Relaxed surfaces of Pt4Pd2Au3 (C2/m)

Miller indices refer to the conventional cell with roughly a = 8.9 Å, b = 4.0 Å, c = 16.6 Å, beta = 102.4°. A slab's termination, or an adsorbate's site, needn't be the most stable one. Unless it was free, the lattice is the bulk crystal's, which may come from another functional.

A (001) slab (6 Au, 4 Pd and 8 Pt atoms), relaxed in r2SCAN:
18
Lattice="3.9592 0 0 1.9796 4.4613 0 0 0 29.5089" pbc="T T F"
Au 3.959 1.403 7.324
Au 1.98 3.159 8.042
Au 1.98 0.429 9.024
Pd 3.959 2.244 9.986
Pd 1.98 4.018 10.834
Pt 1.98 1.336 11.736
Pt 3.959 3.119 12.576
Pt 3.959 0.467 13.444
Pt 1.98 2.288 14.338
Pt 3.959 4.105 15.171
Pt 3.959 1.465 16.065
Pt 1.98 3.274 16.933
Pt 1.98 0.596 17.772
Pd 3.959 2.376 18.674
Pd 1.98 4.149 19.523
Au 1.98 1.503 20.485
Au 3.959 3.234 21.467
Au 3.959 0.529 22.185

A (001) slab with O added as an adsorbate (18 Au, 1 O, 12 Pd and 24 Pt atoms), relaxed in r2SCAN with the first 27 atoms held:
55
Lattice="5.9387 4.4613 0 -5.9387 4.4613 0 0 0 29.5089" pbc="T T F"
Au 0 1.403 6.074
Au -1.98 5.864 6.074
Au 1.98 5.864 6.074
Au -1.98 3.159 6.792
Au 1.98 3.159 6.792
Au 0 7.62 6.792
Au -3.959 4.89 7.774
Au 0 4.89 7.774
Au 3.959 4.89 7.774
Pd 0 2.244 8.736
Pd -1.98 6.705 8.736
Pd 1.98 6.705 8.736
Pd -1.98 4.018 9.584
Pd 1.98 4.018 9.584
Pd 0 8.479 9.584
Pt -3.959 5.797 10.486
Pt 0 5.797 10.486
Pt 3.959 5.797 10.486
Pt -3.959 3.119 11.326
Pt 0 3.119 11.326
Pt 3.959 3.119 11.326
Pt 0 0.467 12.194
Pt -1.98 4.928 12.194
Pt 1.98 4.928 12.194
Pt -1.98 2.288 13.088
Pt 1.98 2.288 13.088
Pt 0 6.749 13.088
Pt -3.952 4.112 13.918
Pt -0.007 4.112 13.918
Pt 3.959 4.108 13.915
Pt 0 1.471 14.81
Pt -1.98 5.945 14.841
Pt 1.979 5.932 14.81
Pt -1.98 3.285 15.685
Pt 1.985 3.276 15.678
Pt -0.005 7.737 15.678
Pt -3.969 5.066 16.526
Pt 0.009 5.066 16.526
Pt 3.959 5.051 16.496
Pd 0.023 2.394 17.406
Pd 1.956 6.856 17.406
Pd -1.98 6.809 17.474
Pd -1.98 4.191 18.264
Pd 1.995 4.151 18.266
Pd -0.016 8.612 18.266
Au -1.98 1.58 19.113
Au 1.901 1.458 19.294
Au 0.078 5.919 19.294
Au 3.959 3.132 20.11
Au -4.024 3.286 20.216
Au 0.064 3.286 20.216
Au -1.98 4.913 20.939
Au -0.141 0.629 20.985
Au 2.12 5.09 20.985
O 3.959 4.407 21.872

A (001) slab with O added as an adsorbate (18 Au, 1 O, 12 Pd and 24 Pt atoms), relaxed in r2SCAN with the first 27 atoms held:
55
Lattice="5.9387 4.4613 0 -5.9387 4.4613 0 0 0 29.5089" pbc="T T F"
Au 0 1.403 6.074
Au -1.98 5.864 6.074
Au 1.98 5.864 6.074
Au -1.98 3.159 6.792
Au 1.98 3.159 6.792
Au 0 7.62 6.792
Au -3.959 4.89 7.774
Au 0 4.89 7.774
Au 3.959 4.89 7.774
Pd 0 2.244 8.736
Pd -1.98 6.705 8.736
Pd 1.98 6.705 8.736
Pd -1.98 4.018 9.584
Pd 1.98 4.018 9.584
Pd 0 8.479 9.584
Pt -3.959 5.797 10.486
Pt 0 5.797 10.486
Pt 3.959 5.797 10.486
Pt -3.959 3.119 11.326
Pt 0 3.119 11.326
Pt 3.959 3.119 11.326
Pt 0 0.467 12.194
Pt -1.98 4.928 12.194
Pt 1.98 4.928 12.194
Pt -1.98 2.288 13.088
Pt 1.98 2.288 13.088
Pt 0 6.749 13.088
Pt -3.961 4.111 13.924
Pt 0 4.109 13.92
Pt 3.961 4.111 13.924
Pt 0 1.473 14.816
Pt -1.981 5.936 14.814
Pt 1.981 5.936 14.814
Pt -1.977 3.283 15.686
Pt 1.977 3.283 15.686
Pt 0 7.745 15.686
Pt -3.962 5.063 16.518
Pt 0 5.066 16.512
Pt 3.962 5.063 16.518
Pd 0 2.399 17.431
Pd -1.977 6.843 17.417
Pd 1.977 6.843 17.417
Pd -1.965 4.165 18.28
Pd 1.965 4.165 18.28
Pd 0 8.599 18.298
Au -1.931 1.53 19.2
Au 1.931 1.53 19.2
Au 0 5.914 19.242
Au -3.987 3.224 20.155
Au 3.987 3.224 20.155
Au 0 3.354 20.418
Au -2.101 5.039 20.935
Au 2.101 5.039 20.935
Au 0 0.468 21.014
O 0 2.152 22.072

A (001) slab with O2H added as an adsorbate (18 Au, 1 H, 2 O, 12 Pd and 24 Pt atoms), relaxed in r2SCAN with the first 27 atoms held:
57
Lattice="5.9387 4.4613 0 -5.9387 4.4613 0 0 0 29.5089" pbc="T T F"
Au 0 1.403 6.074
Au -1.98 5.864 6.074
Au 1.98 5.864 6.074
Au -1.98 3.159 6.792
Au 1.98 3.159 6.792
Au 0 7.62 6.792
Au -3.959 4.89 7.774
Au 0 4.89 7.774
Au 3.959 4.89 7.774
Pd 0 2.244 8.736
Pd -1.98 6.705 8.736
Pd 1.98 6.705 8.736
Pd -1.98 4.018 9.584
Pd 1.98 4.018 9.584
Pd 0 8.479 9.584
Pt -3.959 5.797 10.486
Pt 0 5.797 10.486
Pt 3.959 5.797 10.486
Pt -3.959 3.119 11.326
Pt 0 3.119 11.326
Pt 3.959 3.119 11.326
Pt 0 0.467 12.194
Pt -1.98 4.928 12.194
Pt 1.98 4.928 12.194
Pt -1.98 2.288 13.088
Pt 1.98 2.288 13.088
Pt 0 6.749 13.088
Pt -3.961 4.111 13.924
Pt 0 4.111 13.919
Pt 3.959 4.112 13.921
Pt -0.002 1.48 14.812
Pt -1.975 5.94 14.812
Pt 1.978 5.943 14.818
Pt -1.981 3.291 15.689
Pt 1.98 3.288 15.682
Pt 0 7.757 15.692
Pt -3.96 5.067 16.513
Pt -0.003 5.07 16.519
Pt 3.964 5.073 16.523
Pd -0.006 2.393 17.413
Pd 1.979 6.84 17.418
Pd -1.969 6.856 17.411
Pd -1.979 4.167 18.289
Pd 1.982 4.176 18.268
Pd -0.005 8.644 18.313
Au 1.972 1.528 19.194
Au -0.026 5.965 19.243
Au -1.937 1.498 19.263
Au -3.957 3.221 20.128
Au -0.009 3.268 20.196
Au 3.963 3.257 20.182
Au 1.982 4.996 20.935
Au 0.025 0.536 21.026
Au -2.016 5.003 20.974
H 2.216 2.104 22.677
O -3.571 5.611 22.775
O -4.902 5.082 22.853

A (001) slab with O2H added as an adsorbate (18 Au, 1 H, 2 O, 12 Pd and 24 Pt atoms), relaxed in r2SCAN with the first 27 atoms held:
57
Lattice="5.9387 4.4613 0 -5.9387 4.4613 0 0 0 29.5089" pbc="T T F"
Au 0 1.403 6.074
Au -1.98 5.864 6.074
Au 1.98 5.864 6.074
Au -1.98 3.159 6.792
Au 1.98 3.159 6.792
Au 0 7.62 6.792
Au -3.959 4.89 7.774
Au 0 4.89 7.774
Au 3.959 4.89 7.774
Pd 0 2.244 8.736
Pd -1.98 6.705 8.736
Pd 1.98 6.705 8.736
Pd -1.98 4.018 9.584
Pd 1.98 4.018 9.584
Pd 0 8.479 9.584
Pt -3.959 5.797 10.486
Pt 0 5.797 10.486
Pt 3.959 5.797 10.486
Pt -3.959 3.119 11.326
Pt 0 3.119 11.326
Pt 3.959 3.119 11.326
Pt 0 0.467 12.194
Pt -1.98 4.928 12.194
Pt 1.98 4.928 12.194
Pt -1.98 2.288 13.088
Pt 1.98 2.288 13.088
Pt 0 6.749 13.088
Pt -3.959 4.11 13.92
Pt 0.004 4.111 13.917
Pt 3.958 4.11 13.918
Pt -0.001 1.473 14.813
Pt -1.979 5.933 14.812
Pt 1.978 5.944 14.831
Pt -1.981 3.278 15.682
Pt 1.98 3.282 15.678
Pt 0.001 7.744 15.687
Pt -3.959 5.056 16.514
Pt -0.006 5.064 16.518
Pt 3.964 5.062 16.517
Pd 0.002 2.381 17.412
Pd -1.976 6.844 17.413
Pd 1.97 6.834 17.446
Pd -1.973 4.164 18.275
Pd 1.981 4.16 18.26
Pd -0.001 8.623 18.284
Au -1.958 1.504 19.229
Au -3.939 5.953 19.213
Au -0.038 5.954 19.256
Au -3.973 3.22 20.152
Au 0.029 3.235 20.171
Au 3.952 3.254 20.19
Au 1.985 4.99 20.925
Au -0.033 0.561 20.97
Au -1.89 5.045 21.014
O -3.271 4.071 22.377
O -4.341 4.99 22.796
H -4.695 4.491 23.546

A (001) slab with O2H added as an adsorbate (18 Au, 1 H, 2 O, 12 Pd and 24 Pt atoms), relaxed in r2SCAN with the first 27 atoms held:
57
Lattice="5.9387 4.4613 0 -5.9387 4.4613 0 0 0 29.5089" pbc="T T F"
Au 0 1.403 6.074
Au -1.98 5.864 6.074
Au 1.98 5.864 6.074
Au -1.98 3.159 6.792
Au 1.98 3.159 6.792
Au 0 7.62 6.792
Au -3.959 4.89 7.774
Au 0 4.89 7.774
Au 3.959 4.89 7.774
Pd 0 2.244 8.736
Pd -1.98 6.705 8.736
Pd 1.98 6.705 8.736
Pd -1.98 4.018 9.584
Pd 1.98 4.018 9.584
Pd 0 8.479 9.584
Pt -3.959 5.797 10.486
Pt 0 5.797 10.486
Pt 3.959 5.797 10.486
Pt -3.959 3.119 11.326
Pt 0 3.119 11.326
Pt 3.959 3.119 11.326
Pt 0 0.467 12.194
Pt -1.98 4.928 12.194
Pt 1.98 4.928 12.194
Pt -1.98 2.288 13.088
Pt 1.98 2.288 13.088
Pt 0 6.749 13.088
Pt -3.959 4.108 13.922
Pt 0.001 4.109 13.92
Pt 3.958 4.109 13.92
Pt -0.002 1.475 14.811
Pt -1.977 5.937 14.811
Pt 1.98 5.935 14.816
Pt -1.982 3.285 15.686
Pt 1.98 3.287 15.686
Pt 0.002 7.746 15.686
Pt -3.959 5.064 16.506
Pt -0.009 5.064 16.523
Pt 3.968 5.064 16.523
Pd -0.015 2.392 17.414
Pd 1.98 6.819 17.408
Pd -1.964 6.853 17.414
Pd -1.994 4.159 18.29
Pd 1.98 4.176 18.271
Pd 0.015 8.62 18.29
Au 1.98 1.559 19.167
Au -1.922 1.475 19.267
Au -0.057 5.936 19.268
Au -3.959 3.169 20.091
Au -0.058 3.281 20.216
Au 4.017 3.281 20.216
Au 1.979 4.954 20.937
Au 0.109 0.548 21.024
Au -2.088 5.009 21.025
O -3.956 5.326 22.268
H 1.981 2.748 22.503
O 1.985 1.999 23.132
